Relaxed crystal structures

ScB2C (Pbam), relaxed in r2SCAN:
{"group": "Pbam", "cell": {"a": 6.561, "b": 6.689, "c": 3.392}, "sites": [["Sc", "4g", 0.1898, 0.3068, 0], ["B", "4h", 0.4046, 0.0921, 0.5], ["B", "4h", 0.1529, 0.0322, 0.5], ["C", "4h", 0.9593, 0.1796, 0.5]]}

Re2OsC (P-3m1), relaxed in r2SCAN:
{"group": "P-3m1", "cell": {"a": 2.82, "c": 14.125}, "sites": [["Re", "2d", "1/3", "2/3", 0.0754], ["C", "2d", "2/3", "1/3", 0.1756], ["Re", "2d", "1/3", "2/3", 0.273], ["Os", "2d", "2/3", "1/3", 0.4226]]}

Ta2BC (Pmmn), relaxed in r2SCAN:
{"group": "Pmmn", "origin": 2, "cell": {"a": 3.207, "b": 3.146, "c": 17.778}, "sites": [["Ta", "2a", 0.25, 0.25, 0.0515], ["B", "2a", 0.25, 0.25, 0.9054], ["B", "2b", 0.25, 0.75, 0.8478], ["Ta", "2b", 0.25, 0.75, 0.1955], ["C", "2b", 0.25, 0.75, 0.315], ["Ta", "2b", 0.25, 0.75, 0.6874], ["Ta", "2b", 0.25, 0.75, 0.4348], ["C", "2b", 0.25, 0.75, 0.563]]}
